Relaxed structures from a DFT study of CHNHCHC adsorbed on Ni(111)

They can include metastable forms and reference structures, such as a clean host or a free molecule. Learned potentials proposed many of the starting structures, and made any amorphous part.

A slab (C3H3NNi64, net moment 37.6 μB), relaxed in rev-vdW-DF2 with the first 32 atoms held:
71
Lattice="9.8909 0 0 -4.9455 8.5658 0 0 0 22.5" pbc="T T F"
Ni 0 0 6
Ni 2.473 0 6
Ni 4.946 0 6
Ni 7.418 0 6
Ni -1.236 2.141 6
Ni 1.236 2.141 6
Ni 3.709 2.141 6
Ni 6.182 2.141 6
Ni -2.473 4.283 6
Ni 0 4.283 6
Ni 2.473 4.283 6
Ni 4.946 4.283 6
Ni -3.709 6.424 6
Ni -1.236 6.424 6
Ni 1.236 6.424 6
Ni 3.709 6.424 6
Ni 0 1.428 8.019
Ni 2.473 1.428 8.019
Ni 4.946 1.428 8.019
Ni 7.418 1.428 8.019
Ni -1.236 3.569 8.019
Ni 1.236 3.569 8.019
Ni 3.709 3.569 8.019
Ni 6.182 3.569 8.019
Ni -2.473 5.71 8.019
Ni 0 5.71 8.019
Ni 2.473 5.71 8.019
Ni 4.946 5.71 8.019
Ni -3.709 7.852 8.019
Ni -1.236 7.852 8.019
Ni 1.236 7.852 8.019
Ni 3.709 7.852 8.019
Ni 1.24 0.712 10.033
Ni 3.723 0.711 10.05
Ni 6.185 0.7 10.037
Ni 8.645 0.695 10.048
Ni 0.006 2.842 10.024
Ni 2.479 2.86 10.042
Ni 4.947 2.852 10.027
Ni 7.427 2.85 10.025
Ni -1.225 5 10.027
Ni 1.246 4.983 10.02
Ni 3.714 4.995 10.029
Ni 6.187 4.999 10.03
Ni -2.471 7.143 10.026
Ni 0.005 7.145 10.044
Ni 2.473 7.133 10.039
Ni 4.942 7.136 10.031
Ni 0.008 0.003 12.026
Ni 2.492 0.004 12.034
Ni -1.222 2.134 12.025
Ni 1.25 2.141 12.03
Ni 3.713 2.143 12.03
Ni 6.191 2.175 12.002
Ni -0.035 4.238 12.012
Ni -2.467 4.283 12.028
Ni 4.982 4.272 12.026
Ni -3.704 6.432 12.027
Ni -1.282 6.426 12.021
Ni 1.13 6.369 12.037
Ni 7.41 0.031 12.149
Ni 2.503 4.273 12.129
Ni 3.75 6.442 12.089
Ni 4.979 0.018 12.156
C 2.486 5.785 13.223
C 6.279 0.056 13.689
C 1.525 6.219 14.152
H 6.177 0.979 14.283
N 1.349 7.55 14.551
H 1.023 5.491 14.798
H 1.079 7.707 15.524

A slab (C3H3NNi64, net moment 38.2 μB), relaxed in rev-vdW-DF2 with the first 32 atoms held:
71
Lattice="9.8909 0 0 -4.9455 8.5658 0 0 0 22.5" pbc="T T F"
Ni 0 0 6
Ni 2.473 0 6
Ni 4.946 0 6
Ni 7.418 0 6
Ni -1.236 2.141 6
Ni 1.236 2.141 6
Ni 3.709 2.141 6
Ni 6.182 2.141 6
Ni -2.473 4.283 6
Ni 0 4.283 6
Ni 2.473 4.283 6
Ni 4.946 4.283 6
Ni -3.709 6.424 6
Ni -1.236 6.424 6
Ni 1.236 6.424 6
Ni 3.709 6.424 6
Ni 0 1.428 8.019
Ni 2.473 1.428 8.019
Ni 4.946 1.428 8.019
Ni 7.418 1.428 8.019
Ni -1.236 3.569 8.019
Ni 1.236 3.569 8.019
Ni 3.709 3.569 8.019
Ni 6.182 3.569 8.019
Ni -2.473 5.71 8.019
Ni 0 5.71 8.019
Ni 2.473 5.71 8.019
Ni 4.946 5.71 8.019
Ni -3.709 7.852 8.019
Ni -1.236 7.852 8.019
Ni 1.236 7.852 8.019
Ni 3.709 7.852 8.019
Ni 1.237 0.705 10.027
Ni 3.711 0.705 10.032
Ni 6.187 0.713 10.026
Ni 8.658 0.722 10.044
Ni 0.002 2.849 10.029
Ni 2.479 2.853 10.024
Ni 4.954 2.854 10.028
Ni 7.425 2.858 10.04
Ni -1.224 4.991 10.044
Ni 1.235 4.988 10.037
Ni 3.718 4.993 10.028
Ni 6.198 4.987 10.045
Ni -2.473 7.128 10.03
Ni 0 7.13 10.036
Ni 2.477 7.134 10.022
Ni 4.952 7.128 10.033
Ni 2.475 0.023 12.034
Ni 4.961 0.006 12.025
Ni 1.278 2.117 12.013
Ni 3.719 2.136 12.029
Ni 6.165 2.123 12.022
Ni 2.48 4.275 12.027
Ni 4.928 4.263 12.026
Ni 1.245 6.413 12.017
Ni 3.697 6.419 12.023
Ni 2.467 8.547 12.027
Ni 4.943 8.552 12.02
Ni 8.655 2.098 12.078
Ni 0.045 4.234 12.097
Ni 6.135 6.446 12.097
Ni -1.204 6.481 12.078
Ni -2.45 4.252 12.154
C -2.531 5.803 13.259
C -1.176 3.588 13.517
H -0.974 2.545 13.913
C -1.852 5.655 14.461
N -1.246 4.442 14.622
H -1.784 6.39 15.264
H -0.767 4.21 15.493

A slab (C3H3NNi64, net moment 37.8 μB), relaxed in rev-vdW-DF2 with the first 32 atoms held:
71
Lattice="9.8909 0 0 -4.9455 8.5658 0 0 0 22.5" pbc="T T F"
Ni 0 0 6
Ni 2.473 0 6
Ni 4.946 0 6
Ni 7.418 0 6
Ni -1.236 2.141 6
Ni 1.236 2.141 6
Ni 3.709 2.141 6
Ni 6.182 2.141 6
Ni -2.473 4.283 6
Ni 0 4.283 6
Ni 2.473 4.283 6
Ni 4.946 4.283 6
Ni -3.709 6.424 6
Ni -1.236 6.424 6
Ni 1.236 6.424 6
Ni 3.709 6.424 6
Ni 0 1.428 8.019
Ni 2.473 1.428 8.019
Ni 4.946 1.428 8.019
Ni 7.418 1.428 8.019
Ni -1.236 3.569 8.019
Ni 1.236 3.569 8.019
Ni 3.709 3.569 8.019
Ni 6.182 3.569 8.019
Ni -2.473 5.71 8.019
Ni 0 5.71 8.019
Ni 2.473 5.71 8.019
Ni 4.946 5.71 8.019
Ni -3.709 7.852 8.019
Ni -1.236 7.852 8.019
Ni 1.236 7.852 8.019
Ni 3.709 7.852 8.019
Ni 1.243 0.707 10.026
Ni 3.715 0.708 10.029
Ni 6.179 0.712 10
Ni 8.67 0.718 10.003
Ni 4.956 2.849 10.049
Ni 0.006 2.856 10.027
Ni 2.483 2.855 10.022
Ni -1.235 4.991 10.032
Ni 1.238 4.999 10.03
Ni 6.184 4.992 10.033
Ni -2.468 7.132 10.035
Ni 2.477 7.117 10.028
Ni 7.41 2.842 10.051
Ni 3.719 5.003 10.051
Ni 0.014 7.133 10.059
Ni 4.933 7.127 10.055
Ni 0.028 -0.001 12.018
Ni 7.47 0.01 11.961
Ni 1.242 2.132 12.026
Ni 3.69 2.146 12.025
Ni -1.2 2.156 12.018
Ni 2.474 4.245 12.002
Ni -0.002 4.28 12.026
Ni 4.959 4.275 12.037
Ni 7.419 4.279 12.037
Ni -1.235 6.411 12.029
Ni 6.17 6.414 12.038
Ni -2.476 8.555 12.028
Ni 1.27 6.388 12.136
Ni -0.032 8.555 12.079
Ni 6.187 2.136 12.171
Ni 3.688 6.445 12.202
C 6.255 0.605 13.238
C 2.379 6.434 13.71
H 2.616 5.503 14.251
C 6.572 0.105 14.492
N 2.099 7.399 14.675
H 6.477 0.7 15.405
H 2.225 7.117 15.648

A slab (C3H3NNi64, net moment 38 μB), relaxed in rev-vdW-DF2 with the first 32 atoms held:
71
Lattice="9.8909 0 0 -4.9455 8.5658 0 0 0 22.5" pbc="T T F"
Ni 0 0 6
Ni 2.473 0 6
Ni 4.946 0 6
Ni 7.418 0 6
Ni -1.236 2.141 6
Ni 1.236 2.141 6
Ni 3.709 2.141 6
Ni 6.182 2.141 6
Ni -2.473 4.283 6
Ni 0 4.283 6
Ni 2.473 4.283 6
Ni 4.946 4.283 6
Ni -3.709 6.424 6
Ni -1.236 6.424 6
Ni 1.236 6.424 6
Ni 3.709 6.424 6
Ni 0 1.428 8.019
Ni 2.473 1.428 8.019
Ni 4.946 1.428 8.019
Ni 7.418 1.428 8.019
Ni -1.236 3.569 8.019
Ni 1.236 3.569 8.019
Ni 3.709 3.569 8.019
Ni 6.182 3.569 8.019
Ni -2.473 5.71 8.019
Ni 0 5.71 8.019
Ni 2.473 5.71 8.019
Ni 4.946 5.71 8.019
Ni -3.709 7.852 8.019
Ni -1.236 7.852 8.019
Ni 1.236 7.852 8.019
Ni 3.709 7.852 8.019
Ni 1.248 0.709 10.036
Ni 3.713 0.717 10.042
Ni 6.184 0.708 10.041
Ni 8.66 0.71 10.026
Ni 2.486 2.848 10.039
Ni 4.955 2.849 10.029
Ni 7.416 2.845 10.044
Ni 0.008 2.853 10.022
Ni -1.224 5 10.032
Ni 1.242 4.997 10.028
Ni 3.714 4.992 10.025
Ni 6.196 4.992 10.027
Ni -2.459 7.135 10.028
Ni 0.009 7.148 10.044
Ni 2.478 7.136 10.027
Ni 4.958 7.134 10.032
Ni -1.206 2.133 12.027
Ni 1.249 2.14 12.017
Ni -2.45 4.275 12.02
Ni 0.023 4.264 12.023
Ni 2.485 4.279 12.026
Ni 4.957 4.314 12.012
Ni 1.274 6.407 12.027
Ni 3.719 6.419 12.027
Ni 6.17 6.402 12.034
Ni 2.51 8.544 12.022
Ni 4.942 8.563 12.025
Ni 6.232 2.148 12.079
Ni 3.74 2.187 12.096
Ni -1.223 6.359 12.094
Ni -2.525 8.552 12.076
Ni 4.972 0.023 12.151
C -1.273 7.737 13.258
C 4.913 1.456 13.521
H 5.71 2.156 13.917
C -1.469 8.388 14.467
N 4.221 0.955 14.628
H -2.128 8.069 15.277
H 4.198 1.473 15.506

A slab (C3H3NNi64, net moment 37.8 μB), relaxed in rev-vdW-DF2 with the first 32 atoms held:
71
Lattice="9.8909 0 0 -4.9455 8.5658 0 0 0 22.5" pbc="T T F"
Ni 0 0 6
Ni 2.473 0 6
Ni 4.946 0 6
Ni 7.418 0 6
Ni -1.236 2.141 6
Ni 1.236 2.141 6
Ni 3.709 2.141 6
Ni 6.182 2.141 6
Ni -2.473 4.283 6
Ni 0 4.283 6
Ni 2.473 4.283 6
Ni 4.946 4.283 6
Ni -3.709 6.424 6
Ni -1.236 6.424 6
Ni 1.236 6.424 6
Ni 3.709 6.424 6
Ni 0 1.428 8.019
Ni 2.473 1.428 8.019
Ni 4.946 1.428 8.019
Ni 7.418 1.428 8.019
Ni -1.236 3.569 8.019
Ni 1.236 3.569 8.019
Ni 3.709 3.569 8.019
Ni 6.182 3.569 8.019
Ni -2.473 5.71 8.019
Ni 0 5.71 8.019
Ni 2.473 5.71 8.019
Ni 4.946 5.71 8.019
Ni -3.709 7.852 8.019
Ni -1.236 7.852 8.019
Ni 1.236 7.852 8.019
Ni 3.709 7.852 8.019
Ni 1.247 0.709 10.048
Ni 6.189 0.706 10.034
Ni 0.001 2.849 10.01
Ni 4.956 2.847 10.024
Ni 7.429 2.845 10.028
Ni 2.489 2.854 10.016
Ni -1.228 4.986 10.04
Ni 1.229 4.982 10.049
Ni 3.719 4.998 10.022
Ni 6.192 4.994 10.021
Ni -2.464 7.138 10.035
Ni 0.004 7.13 10.03
Ni 2.475 7.132 10.031
Ni 4.95 7.147 10.03
Ni 3.701 0.701 10.053
Ni 8.671 0.705 10.054
Ni 3.758 2.132 12.019
Ni 6.183 2.126 12.028
Ni 1.339 2.179 12.02
Ni 2.521 4.311 12.012
Ni 4.954 4.272 12.024
Ni 7.396 4.282 12.021
Ni -1.225 6.413 12.031
Ni 1.237 6.416 12.036
Ni 3.708 6.42 12.023
Ni 6.185 6.385 12.001
Ni -0.008 8.547 12.036
Ni 2.473 8.548 12.03
Ni 8.622 2.114 12.088
Ni -0.014 4.283 12.143
Ni -4.928 8.536 12.143
Ni -2.493 8.534 12.161
C 0.009 2.752 13.223
C -3.801 8.473 13.684
C 0.956 2.31 14.163
H -3.709 7.546 14.275
N 1.134 0.977 14.55
H 1.454 3.034 14.816
H 1.405 0.815 15.522
